Relaxed structures from a DFT study of Mn on Ga's site at the threading screw (c-type) dislocation in GaN (P63mc)

They can include metastable forms and reference structures, such as a clean host or a free molecule. Learned potentials proposed many of the starting structures, and made any amorphous part.

The defect in the dipole's cell (Ga335MnN336, charge -1, net moment 5 μB), relaxed in r2SCAN:
672
Lattice="17.5781 -19.2567 2.5678 20.6375 19.2567 -2.5087 0 0 10.3674" pbc="T T T"
N 15.386 13.293 -1.385
N 16.969 10.532 -1.334
N 23.312 10.567 -1.305
N 24.896 13.331 -1.294
N 20.14 10.553 -1.24
N 18.548 13.312 -1.186
N 21.722 13.326 -1.16
N 23.293 16.094 -0.992
Ga 13.751 8.699 -0.91
Ga 26.522 8.728 -0.896
N 20.117 16.084 -0.947
Ga 15.349 11.449 -0.793
Ga 15.345 5.949 -0.652
Ga 24.924 5.989 -0.675
Ga 16.943 8.701 -0.678
Ga 23.33 8.729 -0.667
Ga 24.926 11.476 -0.735
Ga 20.137 8.717 -0.594
Ga 18.537 11.459 -0.615
Ga 21.732 11.471 -0.596
Ga 16.935 14.208 -0.568
Ga 18.543 5.962 -0.503
Ga 21.736 5.977 -0.508
Ga 20.127 14.214 -0.459
Ga 23.322 14.222 -0.51
N 4.252 3.241 -0.252
Ga 16.955 3.213 -0.321
Ga 20.146 3.224 -0.271
Ga 23.33 3.241 -0.333
Ga 18.514 16.957 -0.241
Ga 21.703 16.965 -0.226
Ga 12.2 0.462 0.023
Ga 15.388 0.467 -0.003
Ga 18.573 0.471 0.011
Ga 21.747 0.484 0.023
Ga 24.893 0.519 0.007
N 32.849 3.216 -0.027
N 7.496 3.23 0.06
N 9.265 0.388 0.236
Ga 2.634 2.288 0.229
Ga 17.012 -2.283 0.327
Ga 23.394 -2.258 0.396
Ga 5.829 2.286 0.353
Ga 34.471 2.261 0.369
N 31.241 5.986 0.448
N 28.256 -3.178 0.501
Ga 13.828 -2.283 0.483
N 29.682 3.257 0.519
N 9.052 5.95 0.507
Ga 26.582 -2.216 0.641
Ga 31.276 2.253 0.602
N 10.62 8.702 0.703
N 29.656 8.736 0.721
Ga 24.987 -5.007 0.796
N 8.95 -3.144 0.774
N 10.739 3.214 0.812
Ga 32.868 5.015 0.821
N 7.431 -5.922 0.915
Ga 12.245 -5.023 0.905
Ga 10.636 -2.244 0.937
Ga 9.051 2.385 0.875
Ga 7.394 5.032 0.875
N 28.066 5.966 0.911
N 12.221 5.944 0.977
N 13.792 8.695 1.046
Ga 10.651 -7.771 1.133
Ga 26.569 -7.78 1.09
N 26.485 8.737 1.06
Ga 28.151 -4.999 1.201
N 31.394 -3.184 1.154
Ga 8.986 7.779 1.155
N 15.394 11.435 1.16
N 24.9 11.5 1.22
N 5.815 -3.163 1.314
N 26.425 3.218 1.332
Ga 29.718 5.002 1.271
N 15.371 5.92 1.304
N 24.89 5.979 1.278
N 16.964 8.685 1.276
N 23.308 8.731 1.286
N 18.553 11.465 1.339
Ga 9.064 -4.985 1.359
N 13.799 3.137 1.443
Ga 10.582 5.024 1.395
N 21.725 5.951 1.446
N 20.137 8.709 1.359
N 21.724 11.484 1.357
N 16.978 14.224 1.386
N 23.309 14.254 1.445
Ga 7.478 -7.771 1.491
Ga 29.74 -7.79 1.455
N 34.522 -3.174 1.521
N 18.55 5.933 1.451
Ga 12.163 7.787 1.543
Ga 28.115 7.794 1.528
N 20.138 14.238 1.495
Ga 29.747 -2.236 1.555
N 16.969 3.165 1.636
N 23.314 3.183 1.621
Ga 31.333 -5.043 1.693
N 7.163 -0.371 1.663
N 20.146 3.179 1.685
Ga 13.757 10.535 1.654
Ga 26.524 10.564 1.709
N 18.548 16.994 1.713
N 21.714 17.003 1.729
Ga 5.877 -5.031 1.781
N 4.165 -0.39 1.805
N 28.255 0.269 1.78
Mn 28.182 2.291 1.798
Ga 26.518 5.049 1.806
Ga 15.347 7.782 1.845
Ga 24.927 7.817 1.845
Ga 15.373 13.251 1.848
Ga 7.397 -2.253 1.888
N 1.023 -0.409 1.851
N 32.873 -0.384 1.864
N 36.066 -0.412 1.918
Ga 13.751 5.027 1.873
Ga 16.952 10.525 1.897
Ga 23.333 10.563 1.926
Ga 24.929 13.318 1.934
N 12.252 0.29 1.979
N 15.415 0.394 1.953
N 18.59 0.417 1.967
N 21.777 0.423 1.981
N 24.988 0.408 1.97
Ga 18.546 7.79 2.001
Ga 21.739 7.805 2.002
Ga 20.14 10.547 1.99
Ga 18.543 13.288 2.044
N 29.545 -0.345 2.075
Ga 12.23 2.219 2.058
Ga 16.951 5.041 2.103
Ga 23.34 5.058 2.082
Ga 21.733 13.304 2.069
N 18.617 -16.022 2.246
Ga 4.249 -2.279 2.186
Ga 32.902 -2.296 2.155
N 2.621 2.352 2.186
Ga 20.147 5.05 2.167
Ga 23.321 16.058 2.235
N 15.412 -16.028 2.293
N 17.019 -2.337 2.282
N 20.211 -2.327 2.269
Ga 8.806 0.343 2.31
Ga 15.381 2.288 2.322
Ga 24.956 2.324 2.276
N 34.447 2.339 2.33
N 5.806 2.38 2.303
Ga 20.126 16.044 2.281
N 13.839 -2.361 2.435
N 23.416 -2.324 2.355
Ga 18.564 2.3 2.403
Ga 21.752 2.309 2.402
N 17.005 -13.288 2.495
N 20.214 -13.284 2.508
N 18.615 -5.07 2.488
N 21.814 -5.063 2.542
N 13.796 -13.288 2.637
N 18.61 -10.548 2.604
N 17.013 -7.812 2.629
N 20.214 -7.806 2.62
N 15.421 -5.079 2.584
N 26.647 -2.36 2.62
Ga 2.599 0.462 2.587
Ga 5.717 0.474 2.584
N 31.228 2.407 2.597
N 23.426 -13.289 2.693
N 15.405 -10.551 2.676
N 21.816 -10.546 2.686
Ga 17.01 -0.453 2.705
Ga 20.19 -0.444 2.71
Ga 23.388 -0.427 2.74
Ga 34.47 0.44 2.679
Ga 31.334 0.532 2.667
Ga 37.65 0.452 2.662
Ga 17.02 -16.974 2.795
N 13.815 -7.813 2.789
N 23.414 -7.802 2.762
N 25.01 -5.055 2.752
Ga 13.848 -0.459 2.756
Ga 26.61 -0.428 2.771
N 8.964 2.269 2.83
N 7.422 5.06 2.829
N 32.844 5.074 2.78
N 25.017 -10.552 2.922
N 12.204 -10.53 2.896
N 12.234 -5.089 2.858
N 10.681 -2.42 2.897
N 26.602 -7.802 3.046
Ga 18.621 -3.2 2.983
Ga 21.81 -3.186 3.024
Ga 4.202 3.213 2.975
Ga 15.416 -14.229 3.112
Ga 18.607 -14.221 3.054
Ga 21.793 -14.22 3.146
N 10.611 -7.768 3.091
Ga 15.447 -3.21 3.068
Ga 10.719 -0.535 3.108
N 9.032 7.767 3.113
Ga 17.015 -11.472 3.231
Ga 20.202 -11.465 3.239
Ga 17.03 -5.961 3.204
Ga 20.212 -5.95 3.187
N 28.203 -5.073 3.16
Ga 25.007 -3.168 3.206
Ga 32.856 3.189 3.197
N 29.621 5.019 3.244
Ga 15.431 -8.721 3.337
Ga 18.615 -8.712 3.256
Ga 21.798 -8.706 3.327
Ga 23.393 -5.941 3.32
N 9.011 -4.989 3.32
Ga 7.377 3.179 3.272
Ga 13.826 -11.473 3.374
Ga 23.385 -11.467 3.405
N 7.434 -7.751 3.449
N 29.787 -7.803 3.412
Ga 13.855 -5.974 3.381
Ga 12.304 -3.241 3.364
N 10.627 4.971 3.357
Ga 24.975 -8.711 3.545
N 29.934 -2.521 3.501
N 12.204 7.752 3.501
N 28.065 7.796 3.486
Ga 12.24 -8.704 3.561
Ga 26.557 -5.952 3.618
N 31.423 -5.102 3.642
N 13.791 10.528 3.61
Ga 10.652 -11.466 3.662
Ga 10.656 -5.935 3.722
N 5.846 -4.978 3.74
Ga 28.186 -3.239 3.728
Ga 8.979 5.926 3.731
Ga 31.276 5.93 3.67
N 26.488 10.566 3.665
N 7.43 -2.171 3.847
Ga 29.548 3.182 3.844
N 13.795 4.986 3.831
N 26.451 5.036 3.768
N 15.376 7.764 3.801
N 24.893 7.807 3.8
N 15.381 13.299 3.8
Ga 9.063 -8.697 3.891
Ga 28.15 -8.713 3.877
N 27.894 2.176 3.862
Ga 10.573 8.701 3.93
Ga 29.699 8.713 3.947
N 16.967 10.534 3.851
N 20.139 10.554 3.943
N 23.312 10.566 3.88
N 24.896 13.33 3.89
Ga 29.749 -5.969 4.043
Ga 9.081 -3.166 3.979
N 12.242 2.177 4.003
Ga 10.566 3.138 4.004
N 23.299 5.04 4.037
N 18.552 7.78 3.954
N 21.723 7.797 3.955
N 18.546 13.314 3.998
N 21.722 13.326 4.024
Ga 7.479 -5.931 4.142
N 32.985 -2.271 4.104
N 4.255 -2.232 4.142
Ga 29.726 -0.729 4.145
N 16.965 5.012 4.057
N 20.137 5.028 4.12
Ga 28.096 5.963 4.134
N 24.848 2.273 4.235
Ga 12.154 5.932 4.205
N 20.116 16.085 4.237
N 23.293 16.094 4.192
N 15.381 2.247 4.276
Ga 13.75 8.7 4.274
Ga 26.522 8.725 4.288
Ga 31.395 -3.318 4.413
N 18.554 2.264 4.357
N 21.716 2.273 4.356
Ga 15.347 11.453 4.391
Ga 24.926 11.475 4.449
Ga 5.896 -3.176 4.538
N 2.645 0.502 4.54
N 5.85 0.535 4.516
Ga 15.344 5.95 4.531
Ga 24.922 5.983 4.503
Ga 16.942 8.703 4.506
Ga 23.33 8.727 4.516
N 31.305 0.414 4.635
N 34.494 0.481 4.634
N 37.673 0.491 4.617
Ga 26.486 3.235 4.571
Ga 20.136 8.718 4.589
Ga 18.536 11.461 4.569
Ga 21.731 11.471 4.588
Ga 16.933 14.211 4.615
Ga 34.521 -3.228 4.748
N 13.778 -0.508 4.712
N 16.978 -0.491 4.659
N 20.158 -0.483 4.664
N 23.313 -0.483 4.693
N 26.396 -0.504 4.735
Ga 13.743 3.2 4.665
Ga 18.542 5.963 4.68
Ga 21.734 5.977 4.674
Ga 20.126 14.214 4.725
Ga 23.322 14.222 4.673
N 17.008 -16.918 4.752
Ga 23.318 3.24 4.844
N 18.602 -3.227 4.938
Ga 7.507 -0.403 4.902
Ga 28.003 0.501 4.943
N 4.25 3.241 4.932
Ga 16.953 3.213 4.863
Ga 20.141 3.225 4.913
Ga 18.514 16.958 4.943
N 18.605 -14.175 5.009
N 15.395 -3.232 5.025
N 21.807 -3.223 4.981
Ga 4.257 -0.449 5.038
Ga 21.703 16.965 4.958
N 15.405 -14.181 5.068
N 21.802 -14.166 5.1
N 20.215 -5.964 5.142
Ga 1.054 -0.46 5.08
Ga 32.885 -0.498 5.076
Ga 36.081 -0.473 5.143
N 10.466 -0.405 5.089
N 17.007 -11.443 5.185
N 20.21 -11.438 5.192
N 18.612 -8.703 5.21
N 17.008 -5.967 5.159
N 25.016 -3.223 5.168
Ga 12.199 0.462 5.207
Ga 15.387 0.467 5.18
Ga 18.571 0.47 5.195
Ga 21.742 0.483 5.206
Ga 24.885 0.512 5.183
N 7.496 3.23 5.244
N 32.812 3.213 5.159
N 13.804 -11.444 5.329
N 15.406 -8.705 5.291
N 21.817 -8.704 5.281
N 13.798 -5.963 5.338
N 23.421 -5.965 5.277
N 12.169 -3.205 5.327
N 23.412 -11.449 5.36
N 9.265 0.388 5.42
Ga 2.632 2.289 5.413
Ga 15.411 -16.062 5.52
Ga 18.6 -16.051 5.474
N 12.2 -8.702 5.518
N 25.017 -8.718 5.502
Ga 17.011 -2.284 5.511
Ga 20.199 -2.278 5.496
Ga 5.828 2.286 5.537
Ga 34.452 2.262 5.55
N 10.605 -11.466 5.62
N 26.62 -5.959 5.578
Ga 23.387 -2.261 5.579
N 31.229 5.971 5.627
Ga 17.008 -13.304 5.723
Ga 20.193 -13.296 5.737
N 10.592 -5.934 5.681
Ga 18.614 -5.034 5.718
N 28.244 -3.174 5.689
Ga 13.828 -2.284 5.667
N 9.052 5.95 5.69
Ga 18.606 -10.545 5.834
N 9.02 -8.699 5.848
N 28.199 -8.728 5.835
Ga 20.206 -7.786 5.849
Ga 15.428 -5.039 5.814
Ga 21.801 -5.026 5.771
Ga 26.561 -2.229 5.819
Ga 31.243 2.245 5.791
N 29.574 3.217 5.796
Ga 13.823 -13.308 5.862
Ga 23.377 -13.301 5.919
Ga 15.421 -10.55 5.905
Ga 21.793 -10.542 5.915
Ga 17.019 -7.792 5.859
N 10.62 8.704 5.886
N 29.653 8.733 5.904
Ga 13.832 -7.794 6.02
Ga 23.392 -7.783 5.991
N 29.792 -5.955 6.001
Ga 24.982 -5.014 5.981
N 8.95 -3.145 5.958
N 10.739 3.214 5.995
Ga 32.862 5.014 6.009
Ga 12.233 -10.551 6.123
Ga 24.979 -10.552 6.149
N 7.431 -5.924 6.099
Ga 12.245 -5.024 6.089
Ga 10.636 -2.245 6.122
Ga 9.05 2.385 6.059
Ga 7.393 5.032 6.059
N 28.051 5.972 6.088
N 12.221 5.945 6.161
N 13.792 8.697 6.229
N 26.482 8.736 6.244
Ga 10.649 -7.773 6.317
Ga 26.569 -7.78 6.274
N 31.379 -3.168 6.345
Ga 8.986 7.78 6.339
N 15.391 11.44 6.344
Ga 28.151 -4.996 6.385
N 24.899 11.499 6.404
Ga 9.064 -4.986 6.543
N 5.815 -3.163 6.497
N 26.471 3.185 6.528
Ga 29.705 5.028 6.455
N 15.371 5.92 6.488
N 24.894 5.962 6.458
N 16.963 8.687 6.46
N 20.137 8.708 6.543
N 23.31 8.726 6.47
N 18.553 11.465 6.522
N 21.724 11.483 6.541
Ga 29.74 -7.787 6.638
N 13.8 3.137 6.627
Ga 10.582 5.024 6.579
N 18.55 5.934 6.635
N 21.726 5.95 6.63
N 16.977 14.225 6.569
N 23.309 14.254 6.628
Ga 7.478 -7.773 6.675
N 34.519 -3.17 6.705
Ga 29.732 -2.193 6.733
Ga 12.163 7.787 6.726
Ga 28.111 7.798 6.714
N 20.138 14.237 6.679
N 7.163 -0.371 6.847
N 16.97 3.166 6.82
N 23.324 3.185 6.802
Ga 13.756 10.537 6.837
Ga 31.326 -5.034 6.878
N 28.245 0.361 6.919
N 20.15 3.18 6.869
Ga 26.522 10.564 6.894
N 18.549 16.993 6.896
N 21.715 17.002 6.912
Ga 5.877 -5.032 6.965
N 1.023 -0.409 7.035
N 4.165 -0.39 6.988
N 32.874 -0.376 7.048
Ga 28.113 2.306 7.009
Ga 26.523 5.058 6.993
Ga 15.347 7.783 7.029
Ga 24.929 7.811 7.028
Ga 15.369 13.257 7.03
Ga 7.397 -2.253 7.071
N 36.066 -0.411 7.101
N 15.415 0.395 7.136
N 24.982 0.414 7.149
Ga 13.752 5.028 7.057
Ga 16.951 10.527 7.081
Ga 23.333 10.56 7.109
Ga 24.929 13.318 7.118
N 12.252 0.29 7.163
N 18.59 0.418 7.151
N 21.777 0.425 7.164
Ga 12.231 2.219 7.242
Ga 18.545 7.79 7.185
Ga 21.739 7.805 7.186
Ga 20.14 10.547 7.174
Ga 18.542 13.288 7.227
Ga 32.899 -2.29 7.338
N 29.532 -0.277 7.262
Ga 16.951 5.042 7.286
Ga 23.338 5.059 7.27
Ga 21.733 13.303 7.252
N 18.612 -16.022 7.43
Ga 4.249 -2.28 7.37
N 2.621 2.352 7.369
Ga 20.147 5.051 7.351
Ga 23.322 16.057 7.419
N 15.399 -16.03 7.478
N 17.019 -2.336 7.466
N 20.211 -2.326 7.453
N 23.416 -2.32 7.539
Ga 8.806 0.342 7.494
Ga 15.382 2.288 7.506
Ga 24.94 2.316 7.474
N 34.45 2.343 7.509
N 5.806 2.38 7.486
Ga 20.127 16.043 7.464
N 13.839 -2.361 7.619
Ga 18.566 2.3 7.587
Ga 21.754 2.31 7.587
N 17.002 -13.289 7.679
N 20.213 -13.284 7.692
N 18.616 -5.07 7.672
N 21.815 -5.061 7.726
N 13.789 -13.292 7.82
N 18.609 -10.548 7.787
N 17.012 -7.813 7.812
N 20.214 -7.806 7.803
N 15.421 -5.08 7.768
N 26.651 -2.33 7.8
Ga 2.6 0.462 7.771
Ga 5.717 0.474 7.767
Ga 37.652 0.453 7.846
N 31.242 2.429 7.776
N 23.426 -13.289 7.877
N 15.403 -10.553 7.86
N 21.817 -10.545 7.87
N 23.416 -7.798 7.946
N 25.014 -5.046 7.937
Ga 13.848 -0.459 7.939
Ga 17.01 -0.453 7.888
Ga 20.19 -0.443 7.894
Ga 23.384 -0.426 7.925
Ga 34.475 0.443 7.864
Ga 31.353 0.55 7.86
Ga 17.013 -16.974 7.978
N 13.814 -7.815 7.973
N 12.234 -5.09 8.041
Ga 26.599 -0.408 7.96
N 8.964 2.269 8.014
N 7.422 5.06 8.012
N 32.848 5.085 7.964
N 12.2 -10.536 8.079
N 25.017 -10.55 8.106
N 10.681 -2.421 8.081
Ga 18.605 -14.221 8.238
N 26.604 -7.797 8.23
Ga 18.621 -3.2 8.167
Ga 21.811 -3.185 8.208
Ga 4.202 3.213 8.158
Ga 15.413 -14.229 8.296
Ga 21.793 -14.22 8.33
N 10.61 -7.77 8.274
N 28.205 -5.06 8.344
Ga 15.447 -3.21 8.252
Ga 10.719 -0.535 8.292
N 9.032 7.767 8.297
Ga 17.015 -11.473 8.414
Ga 20.202 -11.465 8.423
Ga 18.615 -8.712 8.44
Ga 17.03 -5.961 8.388
Ga 20.213 -5.949 8.371
Ga 25.012 -3.157 8.389
Ga 32.876 3.201 8.384
N 29.632 5.069 8.402
Ga 15.43 -8.722 8.52
Ga 21.799 -8.704 8.511
Ga 23.396 -5.937 8.504
N 9.011 -4.99 8.504
Ga 12.304 -3.241 8.547
Ga 7.378 3.179 8.456
N 10.627 4.971 8.541
Ga 13.824 -11.474 8.558
Ga 23.385 -11.466 8.589
N 7.433 -7.752 8.632
N 29.786 -7.799 8.595
Ga 13.855 -5.975 8.564
Ga 12.239 -8.707 8.744
Ga 24.977 -8.708 8.729
N 29.932 -2.469 8.68
N 12.204 7.752 8.685
N 28.066 7.805 8.671
Ga 10.648 -11.47 8.845
Ga 26.561 -5.946 8.802
N 31.417 -5.088 8.826
N 13.792 10.526 8.793
N 26.488 10.569 8.849
Ga 10.656 -5.936 8.905
N 5.845 -4.979 8.924
Ga 28.195 -3.224 8.908
N 26.456 5.054 8.945
Ga 8.979 5.926 8.914
Ga 31.285 5.952 8.859
N 7.43 -2.171 9.03
N 27.956 2.281 8.957
Ga 29.648 3.237 8.998
N 13.796 4.986 9.015
N 15.377 7.763 8.984
N 24.893 7.81 8.981
Ga 9.062 -8.698 9.075
Ga 28.151 -8.711 9.061
N 18.553 7.779 9.138
N 21.724 7.796 9.139
Ga 10.573 8.7 9.113
Ga 29.702 8.719 9.131
Ga 29.748 -5.965 9.228
Ga 9.081 -3.166 9.163
N 12.242 2.177 9.187
Ga 10.566 3.138 9.188
N 16.966 5.012 9.241
N 23.304 5.04 9.223
Ga 7.478 -5.932 9.326
N 32.989 -2.266 9.286
N 4.256 -2.232 9.326
Ga 29.716 -0.679 9.335
N 20.139 5.027 9.304
Ga 28.107 5.971 9.323
N 24.867 2.278 9.417
Ga 12.154 5.932 9.388
N 15.383 2.247 9.46
N 18.557 2.265 9.54
N 21.725 2.275 9.539
Ga 31.389 -3.3 9.588
Ga 5.896 -3.177 9.722
N 2.647 0.501 9.723
N 5.85 0.535 9.7
N 16.98 -0.49 9.843
N 20.162 -0.482 9.848
N 31.322 0.425 9.814
N 34.501 0.481 9.818
N 37.676 0.491 9.8
Ga 13.744 3.2 9.849
Ga 26.505 3.259 9.769
N 17.009 -16.917 9.935
Ga 34.521 -3.227 9.931
N 13.779 -0.508 9.896
N 23.321 -0.478 9.878
N 26.422 -0.464 9.913
N 18.605 -3.226 10.122
Ga 7.508 -0.404 10.085
N 18.606 -14.174 10.193
N 15.397 -3.231 10.209
N 21.812 -3.22 10.165
Ga 4.258 -0.45 10.222
Ga 28.018 0.561 10.176
N 15.406 -14.179 10.252
N 21.802 -14.166 10.284
N 17.01 -5.966 10.342
N 20.217 -5.962 10.325
Ga 1.056 -0.461 10.263
Ga 32.892 -0.499 10.261
Ga 36.085 -0.475 10.327
N 10.467 -0.405 10.272
N 17.008 -11.441 10.368
N 20.211 -11.437 10.376
N 18.613 -8.702 10.393
N 25.031 -3.208 10.35
N 13.807 -11.44 10.513
N 23.412 -11.448 10.543
N 15.408 -8.703 10.474
N 21.818 -8.702 10.465
N 13.8 -5.96 10.521
N 23.426 -5.959 10.461
N 12.17 -3.204 10.511
Ga 15.416 -16.06 10.703
Ga 18.601 -16.05 10.657
N 12.202 -8.696 10.701
N 25.018 -8.717 10.686
Ga 20.202 -2.277 10.68
N 10.611 -11.451 10.801
N 26.622 -5.958 10.761
Ga 17.01 -13.303 10.907
Ga 20.194 -13.295 10.921
N 10.593 -5.932 10.865
Ga 18.615 -5.033 10.902
Ga 13.828 -13.302 11.048
Ga 18.608 -10.544 11.017
N 9.021 -8.694 11.031
N 28.199 -8.728 11.019
Ga 17.02 -7.791 11.043
Ga 20.207 -7.785 11.033
Ga 15.429 -5.037 10.998
Ga 21.804 -5.024 10.954
Ga 23.377 -13.301 11.103
Ga 15.423 -10.548 11.089
Ga 21.794 -10.541 11.099
Ga 13.835 -7.791 11.203
Ga 23.394 -7.781 11.175
N 29.794 -5.958 11.185
Ga 24.979 -10.551 11.333
Ga 12.238 -10.543 11.307
